Relaxed structures from a DFT study of these cases:
- an O vacancy with added 2 F near the interface of amorphous Al2O3 on bixbyite In2O3(001)
- an O vacancy near the interface of amorphous Al2O3 on bixbyite In2O3(001)

They can include metastable forms and reference structures, such as a clean host or a free molecule. Learned potentials proposed many of the starting structures, and made any amorphous part.

A periodic cell (Al44F2In48O137), relaxed in r2SCAN:
231
Lattice="10.1571 0 0 0 10.1571 0 0 0 26.5713" pbc="T T T"
O 6.471 4.004 0.139
O 1.947 4.51 0.236
O 3.866 9.461 0.348
In 2.666 7.753 0.937
In 7.861 2.678 1.115
In 0.074 4.948 1.058
In 7.585 7.743 1.129
In 0.198 9.82 1.056
In 5.274 0.563 1.246
In 2.688 2.786 1.216
In 5.326 5.42 1.243
O 9.298 1.227 2.096
O 1.18 6.424 2.132
O 6.293 9.085 2.128
O 4.177 4.028 2.226
O 3.988 6.782 2.329
O 1.701 9.153 2.405
O 3.638 1.332 2.539
O 8.724 4.128 2.474
O 6.771 6.33 2.515
O 9.055 8.647 2.461
O 6.483 1.73 2.627
O 1.35 3.624 2.666
In 7.808 0.111 3.319
In 2.631 5.236 3.308
In 0.458 7.751 3.64
In 9.953 2.67 3.672
In 5.494 7.753 3.658
In 4.889 2.669 3.756
In 2.633 0.149 3.978
In 7.766 5.218 4.046
O 1.318 1.696 4.829
O 6.413 3.675 4.82
O 9.079 6.806 4.8
O 3.975 8.718 4.751
O 6.764 9.185 4.848
O 8.715 1.265 4.869
O 3.626 4.13 4.903
O 1.701 6.348 4.878
O 6.293 6.432 5.229
O 1.218 9.106 5.204
O 4.063 1.327 5.271
O 9.178 4.027 5.253
In 0.123 0.493 6.223
In 2.652 2.694 6.22
In 7.747 2.695 6.223
In 5.191 4.894 6.23
In 0.123 5.584 6.215
In 2.638 7.776 6.208
In 7.724 7.774 6.201
In 5.192 9.959 6.195
O 6.299 1.361 7.164
O 1.227 4.039 7.194
O 4.064 6.435 7.18
O 9.15 9.117 7.178
O 3.599 9.203 7.548
O 1.677 1.278 7.59
O 9.08 1.731 7.647
O 6.766 4.121 7.558
O 8.695 6.354 7.558
O 6.373 8.747 7.609
O 3.992 3.653 7.663
O 1.301 6.821 7.65
In 7.704 0.171 8.384
In 2.643 5.226 8.404
In 4.834 7.791 8.736
In 0.458 2.71 8.774
In 5.536 2.697 8.772
In 9.902 7.772 8.759
In 2.633 0.163 9.117
In 7.727 5.245 9.1
O 6.377 6.829 9.833
O 6.751 1.279 9.931
O 3.971 1.729 9.924
O 9.078 3.672 9.901
O 3.603 6.359 9.923
O 1.257 8.752 9.933
O 8.652 9.203 9.918
O 1.67 4.144 9.973
O 6.324 4.066 10.304
O 4.03 9.132 10.324
O 1.204 1.355 10.362
O 9.152 6.436 10.352
In 2.629 7.743 11.232
In 5.145 0.529 11.33
In 2.656 2.702 11.348
In 7.734 2.718 11.29
In 0.103 4.898 11.332
In 5.178 5.599 11.268
In 7.681 7.807 11.292
In 10.141 10.029 11.258
O 4.082 4.066 12.188
O 6.266 9.152 12.235
O 9.12 1.386 12.367
O 1.198 6.519 12.391
F 1.774 9.353 12.518
O 6.361 1.822 12.613
O 6.691 6.402 12.581
O 1.302 3.663 12.696
O 8.694 4.14 12.707
O 3.938 6.893 12.666
O 9.126 8.74 12.651
O 3.58 1.307 12.831
In 7.595 0.16 13.49
In 2.663 5.287 13.468
In 4.905 2.72 13.903
In 9.973 2.768 13.925
In 5.391 7.778 13.94
In 0.197 7.547 13.965
In 7.665 5.34 14.096
In 2.546 0.166 14.351
F 0.252 5.245 14.673
O 3.67 4.104 14.814
O 8.612 6.979 14.924
O 6.821 9.011 14.928
O 4.166 9.189 14.931
O 6.614 3.711 15.013
O 8.681 0.999 15.148
O 1.079 1.518 15.073
O 0.951 9.077 15.133
O 5.98 1.374 15.247
O 5.875 6.195 15.271
O 2.475 6.386 15.403
O 9.003 3.494 15.719
Al 7.52 2.252 15.774
Al 4.907 0.229 16.034
Al 10.098 0.19 16.015
Al 7.859 8.161 15.995
O 3.411 1.238 16.22
Al 5.985 4.807 16.284
Al 3.087 4.852 16.327
O 1.569 3.864 16.418
Al 10.119 4.676 16.532
Al 1.927 2.103 16.706
Al 1.758 7.025 16.888
O 9.131 9.039 16.892
O 4.629 4.077 17.125
O 0.098 6.424 17.104
O 7.418 4.92 17.394
O 6.992 7.615 17.391
O 0.67 1.026 17.485
O 7.34 2.091 17.561
O 5.571 9.915 17.581
O 2.819 5.914 17.82
O 1.481 8.418 17.968
O 9.768 3.994 18.328
Al 9.858 8.145 18.315
Al 8.03 3.511 18.394
Al 7.571 6.342 18.42
O 2.457 2.778 18.466
Al 4.179 3.187 18.575
Al 5.823 8.32 18.598
Al 6.545 0.834 18.682
O 4.122 7.962 18.972
Al 0.774 0.727 19.24
Al 1.096 3.631 19.325
Al 2.58 8.686 19.342
O 5.034 1.809 19.387
O 8.915 6.964 19.424
Al 3.396 6.182 19.495
O 6.213 6.602 19.454
O 6.824 9.418 19.59
O 9.766 9.537 19.569
O 2.465 0.243 19.738
O 6.962 3.904 19.729
O 4.327 4.529 19.698
O 7.746 1.434 20.049
O 0.32 2.204 20.141
O 1.925 4.831 20.345
O 2.094 7.306 20.312
Al 5.967 5.282 20.61
Al 8.254 9.828 20.64
Al 3.951 0.994 20.766
Al 6.508 2.546 20.911
O 4.284 6.253 21.236
Al 8.575 6.773 21.238
Al 9.268 2.256 21.525
O 3.115 2.444 21.531
Al 3.696 4.206 21.454
O 5.551 1.203 21.733
O 7.328 5.664 21.75
Al 1.664 6.155 21.663
O 5.467 3.926 21.812
O 7.912 8.362 21.783
O 3.742 9.484 21.772
O 9.195 0.522 21.995
O 10.054 6.103 21.997
O 7.77 2.925 22.114
Al 3.994 7.716 22.208
O 0.156 3.376 22.492
Al 1.828 2.83 22.821
O 2.537 4.646 22.775
O 1.494 0.956 22.944
O 2.405 7.339 22.871
Al 6.942 4.209 23.092
Al 2.941 10.15 23.199
Al 6.957 8.28 23.327
Al 0.005 0.065 23.39
Al 9.945 4.935 23.392
Al 5.742 1.172 23.475
O 5.232 7.729 23.49
O 0.113 8.561 23.949
O 6.911 10.005 23.973
O 4.12 0.906 24.126
O 6.174 2.71 24.177
O 8.432 4.648 24.179
O 6.123 5.373 24.172
O 7.954 7.36 24.428
Al 1.758 7.697 24.542
O 1.655 3.111 24.605
O 0.847 5.859 24.55
O 2.498 9.344 24.653
O 9.489 1.038 24.777
Al 4.834 6.349 24.889
Al 2.33 4.838 25.103
O 4.116 4.577 25.329
Al 7.493 5.785 25.254
Al 7.924 0.338 25.372
O 3.142 6.809 25.442
Al 9.451 7.757 25.385
Al 0.46 2.229 25.573
Al 5.271 3.256 25.58
Al 3.228 0.461 25.748
O 6.025 6.726 26.287
O 0.877 8.059 26.319
O 8.611 9.131 26.303
O 4.215 1.995 26.433
O 6.941 1.149 26.523
O 1.585 1.152 26.532
O 8.789 6.328 26.539
O 9.582 3.202 26.56

A periodic cell (Al44F2In48O137), relaxed in r2SCAN:
231
Lattice="10.1571 0 0 0 10.1571 0 0 0 26.5713" pbc="T T T"
O 6.562 4.006 0.124
O 1.958 4.526 0.191
O 3.873 9.406 0.322
In 2.651 7.712 0.917
In 0.094 4.933 1.026
In 7.881 2.659 1.138
In 7.594 7.705 1.133
In 0.208 9.788 1.063
In 5.27 0.522 1.247
In 2.712 2.794 1.175
In 5.302 5.384 1.176
O 9.313 1.203 2.094
O 1.188 6.401 2.123
O 6.308 9.058 2.119
O 4.202 3.994 2.22
O 3.991 6.748 2.289
O 1.718 9.12 2.395
O 3.648 1.312 2.518
O 8.763 4.112 2.475
O 6.764 6.281 2.492
O 9.068 8.616 2.455
O 6.498 1.696 2.62
O 1.38 3.601 2.64
In 7.826 0.085 3.314
In 2.655 5.209 3.293
In 0.482 7.726 3.634
In 5.516 7.706 3.637
In 4.91 2.644 3.743
In 9.989 2.652 3.666
In 2.66 0.125 3.961
In 7.789 5.191 4.034
O 4.007 8.687 4.71
O 1.354 1.682 4.823
O 6.445 3.64 4.81
O 9.112 6.773 4.785
O 6.797 9.148 4.832
O 8.748 1.239 4.858
O 3.656 4.109 4.899
O 1.733 6.321 4.867
O 6.328 6.402 5.222
O 1.252 9.084 5.185
O 4.095 1.302 5.255
O 9.214 4.002 5.251
In 0.163 0.472 6.208
In 2.693 2.676 6.217
In 7.781 2.664 6.214
In 5.232 4.854 6.224
In 0.167 5.555 6.21
In 2.682 7.75 6.182
In 7.776 7.745 6.187
In 5.233 9.932 6.169
O 6.332 1.329 7.164
O 1.281 4.03 7.207
O 4.104 6.394 7.165
O 9.209 9.09 7.163
O 6.805 4.087 7.549
O 8.761 6.335 7.544
O 3.641 9.18 7.48
O 1.724 1.261 7.583
O 9.125 1.706 7.635
O 1.365 6.804 7.647
O 6.432 8.718 7.582
O 4.031 3.617 7.68
In 7.752 0.14 8.369
In 2.702 5.218 8.435
In 4.907 7.733 8.684
In 0.5 2.696 8.761
In 5.574 2.659 8.784
In 9.998 7.766 8.752
In 2.709 0.147 9.079
In 7.79 5.212 9.069
O 6.46 6.784 9.805
O 6.818 1.255 9.927
O 9.126 3.655 9.884
O 3.679 6.355 9.947
O 8.737 9.175 9.885
O 4.021 1.695 9.998
O 1.716 4.128 9.993
O 1.373 8.758 9.978
O 4.17 9.113 10.153
O 1.253 1.362 10.348
O 6.376 4.032 10.291
O 9.238 6.422 10.313
In 0.029 10.038 11.206
In 5.212 0.437 11.317
In 7.764 2.708 11.289
In 0.153 4.907 11.313
In 5.291 5.582 11.274
In 7.78 7.739 11.272
In 2.829 7.842 11.295
In 2.662 2.697 11.374
O 6.445 9.123 12.146
O 4.142 4.045 12.167
O 1.291 6.556 12.342
O 9.179 1.389 12.367
O 6.367 1.776 12.623
O 6.823 6.359 12.598
O 9.18 8.75 12.63
O 8.741 4.124 12.655
O 4.074 6.784 12.679
F 3.938 9.297 12.709
F 1.539 9.392 12.682
O 1.327 3.752 12.766
O 3.394 1.564 13.047
In 7.714 0.128 13.399
In 2.744 5.288 13.39
In 4.91 2.791 13.85
In 9.987 2.776 13.941
In 0.367 7.67 13.878
In 5.421 7.838 13.929
In 7.843 5.329 14.164
In 2.623 0.134 14.378
O 6.937 9.005 14.844
O 3.927 4.405 14.854
O 8.877 6.993 14.928
O 1.044 1.487 15.135
O 6.703 3.599 15.068
O 8.649 1.159 15.182
O 5.734 1.292 15.224
O 2.067 6.344 15.225
O 6.111 6.222 15.261
O 4.088 9.009 15.279
O 9.356 4.218 15.371
O 1.095 8.989 15.362
Al 7.214 2.021 15.784
Al 7.932 8.115 15.93
Al 10.11 0.234 16.086
Al 4.733 0.222 16.172
Al 5.954 4.77 16.208
Al 3.089 4.997 16.308
O 3.31 1.241 16.389
O 1.634 3.953 16.452
Al 1.756 7.382 16.669
Al 1.865 2.162 16.789
Al 0.076 4.838 16.756
O 9.114 9.086 16.883
O 4.617 4.111 17.171
O 0.2 6.565 17.245
O 7.426 4.913 17.353
O 7.014 7.675 17.357
O 0.564 1.136 17.557
O 7.33 2.114 17.551
O 3.043 6.283 17.58
O 5.658 10.019 17.575
O 1.442 8.617 17.96
Al 9.839 8.143 18.309
Al 7.997 3.543 18.396
O 9.772 4.018 18.371
Al 7.436 6.337 18.372
O 2.386 2.845 18.54
Al 5.858 8.456 18.505
Al 4.12 3.237 18.607
Al 6.543 0.894 18.736
O 4.172 8.247 18.96
O 5.926 6.521 19.233
Al 0.707 0.734 19.289
Al 3.788 6.439 19.303
Al 2.56 8.784 19.296
O 4.993 1.848 19.395
O 8.757 6.976 19.403
Al 1.062 3.618 19.487
O 6.823 9.438 19.602
O 9.723 9.521 19.614
O 6.896 3.941 19.697
O 4.183 4.601 19.712
O 2.405 0.304 19.784
O 7.701 1.471 20.046
O 2.161 7.269 20.091
O 0.246 2.201 20.208
O 1.801 4.739 20.639
Al 5.887 5.298 20.601
Al 8.219 9.87 20.671
Al 3.926 1.022 20.779
Al 6.483 2.587 20.916
O 4.362 6.37 21.192
Al 8.493 6.832 21.218
Al 1.54 6.336 21.441
O 3.081 2.443 21.531
Al 3.609 4.233 21.498
Al 9.298 2.297 21.645
O 5.545 1.226 21.736
O 7.244 5.733 21.679
O 5.428 3.945 21.779
O 7.861 8.408 21.798
O 3.725 9.497 21.765
O 9.986 6.18 21.939
O 9.148 0.556 22.038
O 7.774 3.003 22.084
Al 3.996 7.74 22.223
O 0.21 3.402 22.581
O 2.346 7.319 22.738
O 1.467 0.942 22.946
Al 1.892 2.813 22.927
Al 6.898 4.234 23.081
O 2.803 4.474 23.081
Al 2.918 10.15 23.188
Al 10.144 0.053 23.405
Al 9.936 4.991 23.361
Al 6.926 8.304 23.352
Al 5.712 1.181 23.482
O 5.205 7.764 23.522
O 0.1 8.542 23.927
O 6.886 10.023 23.989
O 4.088 0.907 24.118
O 8.409 4.693 24.12
O 6.096 5.398 24.145
O 6.153 2.73 24.157
O 7.941 7.372 24.42
O 0.868 5.847 24.488
Al 1.738 7.638 24.477
O 2.506 9.286 24.612
O 1.698 3.006 24.697
O 9.476 1.016 24.79
Al 4.846 6.368 24.905
Al 2.42 4.787 25.028
Al 7.481 5.786 25.247
O 3.136 6.763 25.332
Al 7.91 0.329 25.389
Al 9.443 7.755 25.382
Al 0.459 2.178 25.61
Al 5.328 3.217 25.632
O 4.215 4.596 25.565
Al 3.216 0.414 25.741
O 6.05 6.74 26.277
O 0.881 8.028 26.291
O 8.607 9.123 26.308
O 4.233 1.951 26.43
O 6.921 1.166 26.513
O 8.8 6.315 26.513
O 1.583 1.081 26.55
O 9.584 3.178 26.561

A periodic cell (Al44F2In48O137), relaxed in HSE06:
231
Lattice="10.1571 0 0 0 10.1571 0 0 0 26.5713" pbc="T T T"
O 9.574 3.17 0.005
O 6.506 3.955 0.195
O 1.946 4.492 0.192
O 3.863 9.419 0.348
In 2.654 7.722 0.935
In 0.099 4.917 1.044
In 0.206 9.797 1.091
In 7.875 2.648 1.154
In 2.712 2.793 1.2
In 5.319 5.386 1.214
In 7.604 7.71 1.151
In 5.267 0.523 1.261
O 9.302 1.204 2.112
O 1.183 6.397 2.135
O 6.307 9.056 2.129
O 4.185 4.009 2.235
O 3.99 6.753 2.303
O 1.709 9.12 2.414
O 3.644 1.315 2.534
O 8.753 4.114 2.483
O 6.766 6.298 2.508
O 9.065 8.627 2.474
O 6.483 1.687 2.637
O 1.368 3.609 2.65
In 7.816 0.093 3.331
In 2.64 5.216 3.308
In 0.477 7.727 3.647
In 9.974 2.664 3.676
In 5.505 7.725 3.652
In 4.9 2.652 3.752
In 2.65 0.131 3.976
In 7.782 5.204 4.045
O 3.996 8.698 4.743
O 1.337 1.683 4.81
O 6.427 3.663 4.81
O 9.096 6.79 4.797
O 6.777 9.164 4.844
O 8.735 1.259 4.862
O 3.643 4.116 4.9
O 1.719 6.335 4.881
O 6.314 6.42 5.223
O 1.242 9.092 5.198
O 4.081 1.308 5.258
O 9.193 4.022 5.257
In 0.142 0.484 6.21
In 2.671 2.68 6.205
In 7.758 2.687 6.216
In 5.207 4.884 6.221
In 0.14 5.583 6.221
In 2.661 7.764 6.21
In 7.749 7.769 6.197
In 5.212 9.946 6.187
O 6.314 1.35 7.151
O 1.259 4.047 7.184
O 4.086 6.422 7.182
O 9.174 9.115 7.173
O 1.703 1.267 7.543
O 6.774 4.117 7.545
O 8.726 6.366 7.548
O 3.627 9.188 7.54
O 9.094 1.724 7.624
O 6.398 8.742 7.598
O 4.005 3.642 7.65
O 1.329 6.824 7.666
In 7.721 0.172 8.378
In 2.673 5.213 8.413
In 0.466 2.729 8.728
In 4.876 7.78 8.729
In 5.532 2.689 8.758
In 9.941 7.798 8.77
In 2.658 0.167 9.093
In 7.75 5.258 9.07
O 9.085 3.699 9.846
O 6.421 6.834 9.847
O 6.736 1.29 9.901
O 3.966 1.723 9.941
O 3.672 6.33 9.918
O 8.685 9.223 9.905
O 1.686 4.141 9.978
O 1.297 8.781 9.995
O 1.202 1.391 10.238
O 6.328 4.082 10.268
O 9.191 6.453 10.323
O 4.069 9.127 10.293
In 7.71 2.764 11.247
In 2.707 7.699 11.192
In 0.009 10.129 11.237
In 5.163 0.531 11.319
In 0.125 4.902 11.298
In 5.27 5.602 11.3
In 7.749 7.8 11.294
In 2.615 2.649 11.382
O 4.102 4.052 12.168
O 6.298 9.146 12.209
O 8.956 1.411 12.272
O 1.228 6.467 12.378
O 6.356 1.85 12.596
O 8.752 4.139 12.637
O 6.822 6.387 12.623
O 9.208 8.8 12.604
O 1.348 3.731 12.745
O 4.051 6.848 12.66
F 1.132 0.976 12.827
F 2.092 8.904 12.795
O 3.672 1.324 12.856
In 7.637 0.171 13.402
In 2.734 5.292 13.405
In 4.925 2.781 13.819
In 10.004 2.707 13.861
In 0.389 7.739 13.864
In 5.474 7.784 13.938
In 7.892 5.32 14.166
In 2.509 0.265 14.347
O 3.847 4.284 14.83
O 6.986 8.976 14.841
O 8.921 6.986 14.918
O 4.139 9.145 14.975
O 6.73 3.619 15.072
O 8.657 1.167 15.159
O 5.798 1.314 15.191
O 0.951 9.215 15.189
O 1.028 1.652 15.271
O 9.376 4.17 15.346
O 6.091 6.178 15.271
O 2.175 6.341 15.325
Al 7.257 2.054 15.775
Al 7.996 8.116 15.931
Al 4.76 0.225 16.063
Al 10.1 0.293 16.084
O 3.328 1.23 16.327
Al 6.027 4.753 16.252
Al 3.137 4.92 16.325
O 1.652 3.96 16.551
Al 1.884 2.149 16.826
Al 0.05 4.745 16.767
Al 1.785 7.112 16.874
O 9.139 9.088 16.907
O 4.664 4.072 17.166
O 0.169 6.465 17.289
O 7.047 7.641 17.341
O 7.476 4.887 17.391
O 7.335 2.099 17.546
O 5.639 9.996 17.515
O 0.603 1.088 17.61
O 3.083 6.144 17.689
O 1.472 8.508 17.939
Al 9.84 8.151 18.314
Al 8.011 3.494 18.436
O 9.777 3.942 18.396
Al 7.47 6.328 18.389
Al 5.875 8.446 18.455
O 2.434 2.797 18.572
Al 4.158 3.217 18.622
Al 6.534 0.873 18.705
O 4.198 8.204 18.926
O 5.952 6.481 19.235
Al 0.734 0.711 19.328
Al 2.589 8.741 19.282
O 5.006 1.808 19.396
Al 3.852 6.406 19.359
O 8.775 6.982 19.419
Al 1.094 3.582 19.491
O 6.84 9.426 19.552
O 9.752 9.497 19.63
O 6.904 3.903 19.72
O 4.23 4.562 19.748
O 2.429 0.25 19.788
O 7.706 1.448 20.033
O 2.217 7.251 20.125
O 0.28 2.175 20.242
O 1.826 4.716 20.631
Al 5.923 5.267 20.621
Al 8.226 9.857 20.656
Al 3.944 0.992 20.79
Al 6.505 2.556 20.933
O 4.407 6.361 21.207
Al 8.516 6.827 21.231
O 3.1 2.408 21.546
Al 3.636 4.188 21.509
Al 1.581 6.303 21.461
O 5.56 1.207 21.749
Al 9.319 2.277 21.666
O 7.284 5.709 21.682
O 5.455 3.924 21.809
O 7.853 8.402 21.79
O 3.745 9.486 21.788
O 10.018 6.175 21.943
O 9.16 0.533 22.038
O 7.789 2.969 22.105
Al 4.013 7.727 22.237
O 0.216 3.398 22.587
O 2.373 7.298 22.76
Al 1.894 2.8 22.929
O 1.474 0.931 22.954
Al 6.918 4.212 23.106
O 2.797 4.456 23.064
Al 2.931 10.147 23.202
Al 10.153 0.043 23.417
Al 9.958 4.989 23.365
Al 6.929 8.313 23.355
Al 5.717 1.18 23.498
O 5.223 7.751 23.532
O 0.121 8.536 23.944
O 6.891 10.024 24.001
O 4.094 0.908 24.134
O 8.43 4.707 24.127
O 6.163 2.721 24.185
O 6.122 5.393 24.159
O 7.959 7.402 24.425
O 0.895 5.835 24.493
Al 1.76 7.631 24.496
O 2.517 9.286 24.624
O 1.691 2.996 24.695
O 9.479 1.011 24.795
Al 4.852 6.339 24.925
Al 2.414 4.765 25.035
Al 7.504 5.828 25.23
Al 7.915 0.327 25.402
O 3.153 6.769 25.369
Al 9.461 7.774 25.404
O 4.206 4.585 25.532
Al 0.457 2.179 25.623
Al 5.314 3.208 25.651
Al 3.211 0.417 25.758
O 6.064 6.713 26.291
O 0.894 8.034 26.309
O 8.621 9.13 26.33
O 4.218 1.947 26.447
O 6.926 1.145 26.535
O 8.807 6.33 26.517
O 1.572 1.082 26.568

A periodic cell (Al44F2In48O137), relaxed in HSE06:
231
Lattice="10.1571 0 0 0 10.1571 0 0 0 26.5713" pbc="T T T"
O 9.576 3.208 0.002
O 6.433 3.976 0.191
O 1.938 4.489 0.237
O 3.864 9.483 0.368
In 2.675 7.771 0.948
In 7.861 2.68 1.126
In 0.082 4.945 1.071
In 7.602 7.753 1.144
In 0.204 9.834 1.077
In 2.699 2.793 1.234
In 5.281 0.571 1.254
In 5.343 5.43 1.267
O 9.301 1.235 2.112
O 1.183 6.424 2.142
O 6.304 9.09 2.134
O 4.174 4.047 2.244
O 3.996 6.792 2.333
O 1.702 9.162 2.417
O 8.73 4.132 2.483
O 6.782 6.344 2.527
O 9.062 8.661 2.476
O 3.646 1.344 2.553
O 6.482 1.727 2.638
O 1.357 3.63 2.678
In 7.812 0.123 3.33
In 2.634 5.243 3.318
In 0.466 7.756 3.646
In 9.961 2.678 3.682
In 5.504 7.767 3.665
In 4.894 2.681 3.764
In 2.641 0.159 3.989
In 7.775 5.227 4.056
O 1.326 1.703 4.839
O 6.419 3.688 4.825
O 9.088 6.812 4.808
O 3.986 8.73 4.758
O 8.726 1.279 4.874
O 3.634 4.138 4.914
O 1.707 6.36 4.882
O 6.77 9.194 4.854
O 6.302 6.442 5.233
O 1.229 9.117 5.207
O 4.07 1.338 5.277
O 9.182 4.04 5.259
In 0.131 0.504 6.226
In 2.66 2.704 6.227
In 7.753 2.707 6.226
In 5.197 4.906 6.234
In 0.13 5.594 6.22
In 2.645 7.787 6.211
In 7.731 7.785 6.205
In 5.199 9.972 6.199
O 6.309 1.373 7.166
O 1.237 4.053 7.198
O 4.068 6.445 7.184
O 9.155 9.13 7.178
O 1.683 1.292 7.595
O 9.089 1.743 7.646
O 6.771 4.132 7.56
O 8.704 6.369 7.562
O 1.306 6.83 7.649
O 6.378 8.764 7.608
O 3.607 9.213 7.551
O 4 3.668 7.668
In 7.711 0.186 8.38
In 2.649 5.239 8.405
In 4.838 7.805 8.733
In 0.464 2.724 8.774
In 5.544 2.712 8.773
In 9.909 7.784 8.758
In 2.64 0.177 9.119
In 7.732 5.258 9.1
O 6.378 6.84 9.827
O 6.757 1.301 9.923
O 3.979 1.742 9.929
O 9.084 3.688 9.903
O 3.607 6.378 9.921
O 1.262 8.764 9.932
O 8.661 9.217 9.907
O 1.671 4.158 9.969
O 6.332 4.082 10.302
O 9.156 6.448 10.348
O 4.034 9.148 10.319
O 1.212 1.369 10.357
In 2.638 7.758 11.229
In 10.142 10.049 11.243
In 5.153 0.547 11.325
In 2.662 2.722 11.348
In 7.738 2.734 11.289
In 0.108 4.912 11.33
In 5.18 5.614 11.262
In 7.68 7.825 11.278
O 4.08 4.09 12.182
O 6.28 9.176 12.22
O 9.121 1.402 12.361
O 1.207 6.533 12.402
F 1.787 9.378 12.504
O 6.365 1.835 12.606
O 6.69 6.423 12.566
O 9.129 8.759 12.624
O 1.305 3.682 12.69
O 8.7 4.156 12.706
O 3.941 6.908 12.665
O 3.589 1.331 12.832
In 7.603 0.172 13.481
In 2.673 5.301 13.474
In 4.916 2.728 13.9
In 9.981 2.784 13.92
In 0.191 7.582 13.939
In 5.397 7.79 13.936
In 7.659 5.36 14.076
In 2.557 0.184 14.348
F 0.258 5.229 14.693
O 3.692 4.12 14.808
O 8.629 6.983 14.899
O 6.84 9.007 14.908
O 4.184 9.213 14.912
O 6.633 3.724 15.005
O 8.681 0.995 15.142
O 1.081 1.529 15.066
O 0.954 9.099 15.099
O 5.986 1.39 15.248
O 5.901 6.203 15.26
O 2.486 6.378 15.421
O 9.018 3.474 15.724
Al 7.533 2.257 15.775
Al 4.915 0.242 16.031
Al 10.107 0.195 16.001
Al 7.871 8.156 15.981
O 3.413 1.24 16.206
Al 3.099 4.847 16.328
Al 5.996 4.813 16.275
O 1.584 3.859 16.424
Al 10.128 4.665 16.528
Al 1.933 2.1 16.702
Al 1.756 6.994 16.907
O 9.149 9.032 16.874
O 4.642 4.082 17.124
O 0.096 6.409 17.107
O 7.423 4.927 17.394
O 7.007 7.624 17.388
O 0.687 1.016 17.477
O 7.346 2.096 17.564
O 5.578 9.926 17.578
O 2.828 5.9 17.831
O 1.484 8.398 17.973
O 9.774 3.99 18.326
Al 9.86 8.155 18.31
Al 8.035 3.518 18.39
Al 7.581 6.349 18.418
O 2.467 2.773 18.466
Al 4.186 3.195 18.577
Al 5.833 8.328 18.593
Al 6.548 0.844 18.686
O 4.133 7.964 18.966
Al 0.785 0.729 19.234
Al 1.105 3.631 19.319
Al 2.589 8.681 19.34
O 5.037 1.815 19.391
O 8.92 6.976 19.423
Al 3.406 6.184 19.501
O 6.223 6.608 19.45
O 6.832 9.429 19.583
O 9.77 9.546 19.559
O 2.472 0.236 19.738
O 6.975 3.907 19.731
O 4.34 4.533 19.7
O 7.75 1.439 20.061
O 0.325 2.205 20.134
O 1.936 4.835 20.334
O 2.118 7.31 20.323
Al 5.979 5.287 20.609
Al 8.263 9.834 20.636
Al 3.954 1.002 20.773
Al 6.512 2.556 20.917
O 4.293 6.257 21.236
Al 8.583 6.781 21.238
Al 3.701 4.21 21.447
Al 9.267 2.257 21.517
O 3.118 2.45 21.532
O 5.55 1.218 21.74
O 7.338 5.671 21.748
Al 1.682 6.152 21.668
O 5.475 3.937 21.814
O 7.917 8.37 21.782
O 3.748 9.494 21.783
O 9.211 0.526 21.994
O 10.067 6.112 21.993
O 7.773 2.929 22.122
Al 3.999 7.721 22.209
O 0.156 3.383 22.479
Al 1.825 2.84 22.814
O 2.532 4.648 22.756
O 2.419 7.339 22.881
O 1.504 0.967 22.956
Al 6.954 4.222 23.097
Al 2.952 0.006 23.21
Al 6.96 8.301 23.326
Al 0.015 0.08 23.398
Al 9.966 4.944 23.387
Al 5.745 1.192 23.482
O 5.243 7.732 23.486
O 0.13 8.579 23.964
O 6.915 10.023 23.978
O 4.128 0.919 24.138
O 6.176 2.725 24.19
O 8.448 4.681 24.173
O 6.14 5.383 24.186
O 7.965 7.402 24.435
O 0.869 5.866 24.548
O 1.638 3.128 24.596
Al 1.774 7.704 24.552
O 2.514 9.354 24.661
O 9.492 1.049 24.783
Al 4.841 6.348 24.901
Al 2.326 4.837 25.114
Al 7.513 5.831 25.238
O 4.112 4.585 25.31
Al 7.93 0.348 25.38
Al 9.466 7.788 25.399
O 3.156 6.824 25.467
Al 0.461 2.245 25.583
Al 5.265 3.266 25.59
Al 3.229 0.474 25.759
O 6.039 6.718 26.299
O 0.89 8.077 26.333
O 8.625 9.151 26.323
O 4.21 2.005 26.444
O 6.95 1.149 26.538
O 1.583 1.167 26.543
O 8.799 6.351 26.541
